Relaxed structures: P4/nmm BaZrN2(001) on P63/mmc MoSe2(0001)

5 cells of BaZrN2(001) on 9 of MoSe2(0001), with [110] along [1-100]; the film is strained by +1.2% and −2.6% in the plane and +1.0% along its normal. The learned potential PET-MAD placed the film on the substrate, for up to three pairs of terminations. DFT then relaxed up to 6 Å on each side of the interface, with the rest of the substrate held and the rest of the film rigid, and the same atoms of each slab alone.

The interface (30 Ba, 36 Mo, 60 N, 72 Se and 30 Zr atoms), relaxed in r2SCAN+rVV10:
228
Lattice="0 5.733 0 -14.8948 -2.8665 0 0 0 64" pbc="T T F"
Se -13.235 -1.911 7.367
Se -14.89 0.955 7.367
Se -11.58 0.955 7.367
Se -8.27 0.955 7.367
Se -4.96 0.955 7.367
Se -1.65 0.955 7.367
Se -9.925 3.822 7.367
Se -6.615 3.822 7.367
Se -3.305 3.822 7.367
Mo -14.892 -0.956 9.022
Mo -11.582 -0.956 9.022
Mo -8.272 -0.956 9.022
Mo -13.237 1.91 9.022
Mo -9.927 1.91 9.022
Mo -6.617 1.91 9.022
Mo -3.307 1.91 9.022
Mo -4.962 4.777 9.022
Mo -1.652 4.777 9.022
Se -13.237 -1.913 10.671
Se -14.892 0.954 10.671
Se -11.582 0.954 10.671
Se -8.273 0.954 10.671
Se -4.963 0.954 10.671
Se -1.653 0.954 10.671
Se -9.928 3.821 10.671
Se -6.617 3.821 10.671
Se -3.308 3.82 10.671
Se -11.585 -0.955 13.956
Se -8.275 -0.956 13.956
Se -4.965 -0.956 13.956
Se -13.24 1.911 13.956
Se -9.93 1.911 13.956
Se -6.62 1.911 13.956
Se -3.31 1.911 13.956
Se 0 1.911 13.956
Se -1.655 4.777 13.956
Mo -13.24 -1.911 15.615
Mo -9.93 -1.911 15.615
Mo -11.585 0.955 15.615
Mo -8.275 0.955 15.615
Mo -4.965 0.955 15.615
Mo -1.655 0.955 15.615
Mo -6.62 3.822 15.615
Mo -3.31 3.822 15.615
Mo 0 3.822 15.615
Se -11.585 -0.955 17.274
Se -8.275 -0.956 17.274
Se -4.965 -0.956 17.274
Se -13.24 1.911 17.274
Se -9.93 1.911 17.274
Se -6.62 1.911 17.274
Se -3.31 1.911 17.274
Se 0 1.911 17.274
Se -1.655 4.777 17.274
Se -13.24 -1.911 20.518
Se -9.93 -1.911 20.518
Se -11.585 0.955 20.518
Se -8.275 0.955 20.518
Se -4.965 0.955 20.518
Se -1.655 0.955 20.518
Se -6.62 3.822 20.518
Se -3.31 3.822 20.518
Se 0 3.822 20.518
Mo -11.585 -0.955 22.178
Mo -8.275 -0.956 22.178
Mo -4.965 -0.956 22.178
Mo -13.24 1.911 22.178
Mo -9.93 1.911 22.178
Mo -6.62 1.911 22.178
Mo -3.31 1.911 22.178
Mo 0 1.911 22.178
Mo -1.655 4.777 22.178
Se -13.24 -1.911 23.837
Se -9.93 -1.911 23.837
Se -11.585 0.955 23.837
Se -8.275 0.955 23.837
Se -4.965 0.955 23.837
Se -1.655 0.955 23.837
Se -6.62 3.822 23.837
Se -3.31 3.822 23.837
Se 0 3.822 23.837
Se -14.89 -0.957 27.065
Se -11.58 -0.958 27.063
Se -8.271 -0.956 27.067
Se -13.231 1.908 27.064
Se -9.919 1.91 27.067
Se -6.611 1.909 27.063
Se -3.301 1.91 27.064
Se -4.959 4.775 27.064
Se -1.647 4.777 27.069
Mo -13.235 -1.913 28.722
Mo -14.884 0.952 28.724
Mo -11.575 0.952 28.722
Mo -8.263 0.956 28.726
Mo -4.956 0.954 28.722
Mo -1.649 0.958 28.727
Mo -9.929 3.821 28.725
Mo -6.615 3.818 28.722
Mo -3.306 3.818 28.724
Se -14.883 -0.96 30.387
Se -11.591 -0.951 30.383
Se -8.27 -0.966 30.378
Se -4.964 -0.947 30.375
Se -13.224 1.919 30.376
Se -9.921 1.902 30.38
Se -6.6 1.914 30.385
Se -3.31 1.908 30.388
Se -1.648 4.765 30.373
Ba -13.646 0.486 33.509
Ba -7.685 0.514 33.496
Ba -1.72 0.528 33.488
Ba -4.694 3.349 33.511
Ba -10.65 3.375 33.5
N -13.62 -2.368 33.907
N -10.629 0.487 33.907
N -4.674 0.5 33.907
N -1.698 3.345 33.908
N -7.662 3.352 33.907
Zr -13.623 -2.373 35.88
Zr -10.642 0.495 35.88
Zr -4.684 0.494 35.88
Zr -7.665 3.362 35.88
Zr -1.706 3.363 35.881
N -12.132 -0.939 36.644
N -9.153 -0.939 36.646
N -6.174 -0.939 36.643
N -12.132 1.928 36.643
N -9.152 1.928 36.646
N -6.174 1.928 36.644
N -3.195 1.928 36.645
N -0.216 1.929 36.646
N -3.195 4.794 36.645
N -0.215 4.794 36.645
Zr -13.621 0.494 37.368
Zr -7.663 0.495 37.368
Zr -1.706 0.496 37.368
Zr -10.643 3.361 37.368
Zr -4.685 3.361 37.368
N -13.621 0.494 39.368
N -7.664 0.494 39.368
N -1.706 0.494 39.368
N -10.643 3.361 39.368
N -4.685 3.361 39.368
Ba -13.622 -2.371 39.569
Ba -10.643 0.496 39.569
Ba -4.685 0.496 39.569
Ba -7.664 3.362 39.569
Ba -1.706 3.362 39.569
Ba -13.623 0.495 42.127
Ba -7.665 0.495 42.127
Ba -1.707 0.495 42.127
Ba -10.644 3.362 42.127
Ba -4.686 3.362 42.127
N -13.623 -2.373 42.328
N -10.644 0.493 42.328
N -4.686 0.493 42.328
N -7.665 3.36 42.328
N -1.707 3.36 42.328
Zr -13.623 -2.373 44.325
Zr -10.644 0.493 44.325
Zr -4.687 0.493 44.325
Zr -7.665 3.36 44.325
Zr -1.708 3.36 44.325
N -12.134 -0.939 45.072
N -9.154 -0.94 45.073
N -6.176 -0.939 45.072
N -12.133 1.927 45.073
N -9.155 1.927 45.072
N -6.175 1.927 45.073
N -3.197 1.927 45.072
N -0.217 1.927 45.073
N -3.196 4.793 45.073
N -0.218 4.794 45.072
Zr -13.623 0.494 45.82
Zr -7.665 0.494 45.82
Zr -1.707 0.494 45.82
Zr -10.644 3.361 45.82
Zr -4.686 3.361 45.82
N -13.621 0.494 47.817
N -7.664 0.494 47.817
N -1.706 0.494 47.817
N -10.643 3.361 47.817
N -4.685 3.361 47.817
Ba -13.622 -2.371 48.017
Ba -10.643 0.496 48.017
Ba -4.685 0.496 48.017
Ba -7.664 3.362 48.017
Ba -1.706 3.362 48.017
Ba -13.623 0.495 50.575
Ba -7.665 0.495 50.575
Ba -1.707 0.495 50.575
Ba -10.644 3.362 50.575
Ba -4.686 3.362 50.575
N -13.623 -2.373 50.776
N -10.644 0.493 50.776
N -4.686 0.493 50.776
N -7.665 3.36 50.776
N -1.707 3.36 50.776
Zr -13.622 -2.375 52.772
Zr -10.643 0.492 52.772
Zr -4.686 0.492 52.772
Zr -7.665 3.358 52.772
Zr -1.707 3.358 52.772
N -12.132 -0.944 53.504
N -9.153 -0.944 53.504
N -6.174 -0.944 53.504
N -12.132 1.923 53.504
N -9.153 1.922 53.504
N -6.174 1.923 53.504
N -3.195 1.922 53.504
N -0.216 1.923 53.504
N -3.195 4.789 53.504
N -0.216 4.789 53.504
Zr -13.621 0.491 54.254
Zr -7.663 0.491 54.254
Zr -1.705 0.491 54.254
Zr -10.642 3.358 54.254
Zr -4.684 3.358 54.254
N -13.622 0.483 56.235
N -7.664 0.483 56.235
N -1.707 0.483 56.235
N -10.643 3.35 56.235
N -4.685 3.35 56.235
Ba -13.611 -2.371 56.61
Ba -10.632 0.496 56.61
Ba -4.674 0.496 56.61
Ba -7.653 3.362 56.61
Ba -1.695 3.362 56.61

The strained slab of P4/nmm BaZrN2(001) alone (30 Ba, 60 N and 30 Zr atoms), relaxed in r2SCAN+rVV10:
120
Lattice="0 5.733 0 -14.8948 -2.8665 0 0 0 38.4" pbc="T T F"
Ba -13.509 0.494 7.758
Ba -7.551 0.494 7.758
Ba -1.594 0.494 7.757
Ba -10.531 3.361 7.758
Ba -4.573 3.36 7.758
N -13.67 -2.369 8.042
N -10.691 0.497 8.042
N -4.733 0.498 8.042
N -7.712 3.364 8.042
N -1.755 3.364 8.042
Zr -13.618 -2.37 10.022
Zr -10.639 0.496 10.022
Zr -4.681 0.496 10.023
Zr -7.66 3.363 10.023
Zr -1.702 3.363 10.022
N -12.133 -0.934 10.77
N -9.154 -0.939 10.77
N -6.175 -0.934 10.77
N -12.133 1.928 10.77
N -9.154 1.932 10.77
N -6.175 1.927 10.77
N -3.196 1.933 10.77
N -0.217 1.927 10.77
N -3.196 4.794 10.77
N -0.217 4.799 10.77
Zr -13.623 0.497 11.512
Zr -7.665 0.497 11.512
Zr -1.707 0.497 11.512
Zr -10.644 3.363 11.512
Zr -4.686 3.363 11.512
N -13.625 0.496 13.505
N -7.667 0.496 13.505
N -1.709 0.496 13.505
N -10.646 3.363 13.505
N -4.688 3.363 13.505
Ba -13.626 -2.369 13.706
Ba -10.647 0.498 13.706
Ba -4.689 0.498 13.706
Ba -7.668 3.364 13.706
Ba -1.71 3.364 13.706
Ba -13.626 0.497 16.264
Ba -7.669 0.497 16.264
Ba -1.711 0.497 16.264
Ba -10.647 3.364 16.264
Ba -4.689 3.364 16.264
N -13.627 -2.371 16.465
N -10.648 0.495 16.465
N -4.69 0.495 16.465
N -7.669 3.362 16.465
N -1.711 3.362 16.465
Zr -13.627 -2.371 18.462
Zr -10.648 0.496 18.462
Zr -4.69 0.496 18.462
Zr -7.669 3.362 18.462
Zr -1.711 3.362 18.462
N -12.138 -0.937 19.209
N -9.158 -0.937 19.209
N -6.18 -0.937 19.209
N -12.137 1.929 19.209
N -9.159 1.929 19.209
N -6.179 1.929 19.209
N -3.201 1.929 19.209
N -0.221 1.929 19.209
N -3.2 4.796 19.209
N -0.222 4.796 19.209
Zr -13.627 0.497 19.956
Zr -7.669 0.497 19.956
Zr -1.711 0.497 19.956
Zr -10.648 3.363 19.956
Zr -4.69 3.363 19.956
N -13.625 0.496 21.953
N -7.667 0.496 21.953
N -1.709 0.496 21.953
N -10.646 3.363 21.953
N -4.688 3.363 21.953
Ba -13.626 -2.369 22.154
Ba -10.647 0.498 22.154
Ba -4.689 0.498 22.154
Ba -7.668 3.364 22.154
Ba -1.71 3.364 22.154
Ba -13.626 0.497 24.712
Ba -7.669 0.497 24.712
Ba -1.711 0.497 24.712
Ba -10.647 3.364 24.712
Ba -4.689 3.364 24.712
N -13.627 -2.371 24.913
N -10.648 0.495 24.913
N -4.69 0.495 24.913
N -7.669 3.362 24.913
N -1.711 3.362 24.913
Zr -13.626 -2.373 26.908
Zr -10.647 0.494 26.908
Zr -4.689 0.494 26.908
Zr -7.668 3.361 26.908
Zr -1.71 3.36 26.908
N -12.136 -0.942 27.641
N -9.157 -0.941 27.641
N -6.178 -0.942 27.641
N -12.136 1.925 27.641
N -9.157 1.925 27.641
N -6.178 1.925 27.641
N -3.199 1.925 27.641
N -0.22 1.925 27.641
N -3.199 4.792 27.641
N -0.22 4.791 27.641
Zr -13.625 0.493 28.391
Zr -7.667 0.493 28.391
Zr -1.709 0.493 28.391
Zr -10.646 3.36 28.391
Zr -4.688 3.36 28.391
N -13.626 0.486 30.372
N -7.668 0.486 30.372
N -1.71 0.486 30.372
N -10.647 3.352 30.372
N -4.689 3.352 30.372
Ba -13.615 -2.368 30.747
Ba -10.636 0.498 30.747
Ba -4.678 0.498 30.747
Ba -7.657 3.365 30.747
Ba -1.699 3.365 30.747
